Relaxed structures: Im-3m Na(110) on P6/mmm MgB2(10-11)

9 cells of Na(110) on 8 of MgB2(10-11), with [1-11] along [14-5-6]; the film is strained by −1.1% and −2.2% in the plane and +1.4% along its normal. The learned potential PET-MAD placed the film on the substrate, for up to three pairs of terminations. DFT then relaxed up to 6 Å on each side of the interface, with the rest of the substrate held and the rest of the film rigid, and the same atoms of each slab alone.

The interface (B96Mg48Na36), relaxed in r2SCAN+rVV10:
180
Lattice="-6.135 8.7744 0 -6.135 -8.7744 0 0 0 35.84" pbc="T T F"
B -6.134 -5.967 6.79
B -10.735 -1.58 6.79
B -7.668 -1.579 6.79
B -4.6 -1.58 6.79
B -1.532 -1.579 6.79
B -9.201 2.808 6.79
B -6.134 2.808 6.79
B -3.066 2.808 6.79
Mg -9.207 -3.567 6.919
Mg -6.139 -3.567 6.919
Mg -3.072 -3.567 6.919
Mg -10.74 0.82 6.919
Mg -7.673 0.82 6.919
Mg -4.605 0.82 6.919
Mg -1.538 0.82 6.919
Mg -6.139 5.207 6.919
B -7.668 -5.517 7.13
B -4.601 -5.517 7.13
B -9.202 -1.13 7.13
B -6.135 -1.13 7.13
B -3.067 -1.13 7.13
B -7.668 3.257 7.13
B -4.601 3.257 7.13
B -6.135 7.644 7.13
B -7.668 -4.439 8.703
B -4.601 -4.439 8.703
B -9.202 -0.052 8.703
B -6.135 -0.052 8.703
B -3.067 -0.052 8.703
B -7.668 4.335 8.703
B -4.601 4.335 8.703
B -6.135 8.723 8.703
Mg -6.137 -6.415 9.143
Mg -10.738 -2.028 9.143
Mg -7.671 -2.028 9.143
Mg -4.603 -2.028 9.143
Mg -1.535 -2.028 9.143
Mg -9.204 2.359 9.143
Mg -6.137 2.359 9.143
Mg -3.069 2.359 9.143
B -9.203 -3.969 9.384
B -6.135 -3.969 9.384
B -3.068 -3.969 9.384
B -10.736 0.418 9.384
B -7.669 0.418 9.384
B -4.601 0.418 9.384
B -1.534 0.418 9.384
B -6.135 4.805 9.384
B -9.202 -2.906 10.814
B -6.135 -2.906 10.814
B -3.067 -2.906 10.814
B -10.736 1.482 10.814
B -7.668 1.482 10.814
B -4.601 1.482 10.814
B -1.533 1.482 10.814
B -6.135 5.869 10.814
Mg -7.671 -4.821 11.18
Mg -4.603 -4.821 11.18
Mg -9.204 -0.434 11.18
Mg -6.137 -0.434 11.18
Mg -3.07 -0.434 11.18
Mg -7.671 3.953 11.18
Mg -4.603 3.953 11.18
Mg -6.137 8.34 11.18
B -6.135 -6.751 11.508
B -7.669 -2.364 11.508
B -4.601 -2.364 11.508
B -9.203 2.023 11.508
B -6.135 2.023 11.508
B -3.068 2.023 11.508
B -7.669 6.41 11.508
B -4.601 6.41 11.508
B -6.135 -5.679 12.918
B -10.736 -1.292 12.918
B -7.669 -1.292 12.918
B -4.601 -1.292 12.918
B -1.534 -1.292 12.918
B -9.203 3.095 12.918
B -6.135 3.095 12.918
B -3.067 3.095 12.918
Mg -9.202 -3.222 13.27
Mg -6.134 -3.223 13.273
Mg -3.069 -3.222 13.273
Mg -10.738 1.165 13.271
Mg -7.668 1.164 13.272
Mg -4.601 1.164 13.274
Mg -1.535 1.163 13.272
Mg -6.136 5.553 13.271
B -7.669 -5.151 13.638
B -4.603 -5.149 13.637
B -9.203 -0.762 13.637
B -6.133 -0.763 13.64
B -3.071 -0.764 13.64
B -7.669 3.624 13.638
B -4.601 3.626 13.638
B -6.136 8.012 13.637
B -6.138 -8.47 15.068
B -7.668 -4.087 15.072
B -4.603 -4.082 15.075
B -9.202 0.306 15.065
B -6.134 0.301 15.076
B -3.07 0.298 15.08
B -7.67 4.691 15.068
B -4.601 4.695 15.063
Mg -6.137 -6.033 15.362
Mg -4.6 -1.653 15.38
Mg -10.737 -1.639 15.357
Mg -7.67 -1.647 15.358
Mg -1.536 -1.641 15.36
Mg -9.201 2.747 15.356
Mg -6.137 2.739 15.363
Mg -3.068 2.735 15.359
B -9.197 -3.605 15.734
B -6.138 -3.611 15.742
B -3.067 -3.601 15.741
B -10.739 0.79 15.733
B -7.669 0.785 15.739
B -4.599 0.774 15.746
B -1.537 0.779 15.741
B -6.139 5.175 15.732
B -9.203 -2.506 17.304
B -6.134 -2.534 17.317
B -3.069 -2.521 17.292
B -10.737 1.882 17.274
B -7.667 1.876 17.291
B -4.602 1.875 17.331
B -1.536 1.858 17.284
B -6.132 6.274 17.28
Mg -7.7 -4.512 17.535
Mg -4.592 -4.486 17.53
Mg -9.213 -0.058 17.506
Mg -6.159 -0.099 17.51
Mg -7.656 4.305 17.534
Mg -4.613 4.337 17.468
Mg -6.123 8.693 17.535
Mg -3.079 -0.113 17.572
B -6.139 -6.45 17.767
B -7.664 -2.103 17.76
B -4.605 -2.075 17.82
B -1.534 -2.072 17.752
B -10.732 -2.042 17.768
B -9.202 2.333 17.753
B -6.13 2.318 17.786
B -3.067 2.304 17.769
Na -3.04 -2.782 19.991
Na -1.613 1.542 19.991
Na -10.74 1.999 19.987
Na -7.618 2.326 20.014
Na -6.106 6.631 20.004
Na -6.308 -3.415 20.068
Na -9.072 -1.743 20.05
Na -4.395 3.139 20.148
Na -5.138 -0.222 20.406
Na -3.926 -4.981 22.974
Na -2.537 -1.025 22.999
Na -11.444 -0.125 22.96
Na -8.055 0.696 23.026
Na -6.717 4.653 22.959
Na -7.334 -5.882 23.074
Na -9.474 -3.169 23.112
Na -5.994 -2.112 23.253
Na -4.641 1.789 23.281
Na -6.696 -4.05 26.038
Na -3.288 -3.075 26.038
Na -8.741 -1.125 26.038
Na -5.333 -0.15 26.038
Na -1.924 0.825 26.038
Na -10.786 1.8 26.038
Na -7.378 2.775 26.038
Na -3.969 3.749 26.038
Na -6.014 6.674 26.038
Na -7.377 -5.996 29.035
Na -3.969 -5.021 29.035
Na -9.422 -3.071 29.035
Na -6.014 -2.096 29.035
Na -2.606 -1.121 29.035
Na -11.467 -0.146 29.035
Na -8.059 0.829 29.035
Na -4.651 1.804 29.035
Na -6.696 4.728 29.035

The strained slab of Im-3m Na(110) alone (Na36), relaxed in r2SCAN+rVV10:
36
Lattice="-6.135 8.7744 0 -6.135 -8.7744 0 0 0 22.4" pbc="T T F"
Na -6.712 -4.042 6.703
Na -3.303 -3.067 6.703
Na -8.757 -1.117 6.703
Na -5.348 -0.142 6.703
Na -1.94 0.833 6.703
Na -10.802 1.808 6.703
Na -7.393 2.783 6.703
Na -3.985 3.757 6.703
Na -6.03 6.682 6.703
Na -7.393 -5.992 9.703
Na -3.985 -5.017 9.703
Na -9.438 -3.067 9.703
Na -6.03 -2.092 9.703
Na -2.622 -1.117 9.703
Na -11.483 -0.142 9.703
Na -8.075 0.833 9.703
Na -4.667 1.808 9.703
Na -6.712 4.732 9.703
Na -6.711 -4.047 12.7
Na -3.302 -3.072 12.7
Na -8.756 -1.123 12.7
Na -5.347 -0.148 12.7
Na -1.939 0.827 12.7
Na -10.801 1.802 12.7
Na -7.392 2.777 12.7
Na -3.984 3.752 12.7
Na -6.029 6.677 12.7
Na -7.392 -5.993 15.697
Na -3.984 -5.018 15.697
Na -9.437 -3.068 15.697
Na -6.029 -2.093 15.697
Na -2.62 -1.118 15.697
Na -11.482 -0.144 15.697
Na -8.074 0.831 15.697
Na -4.665 1.806 15.697
Na -6.711 4.731 15.697
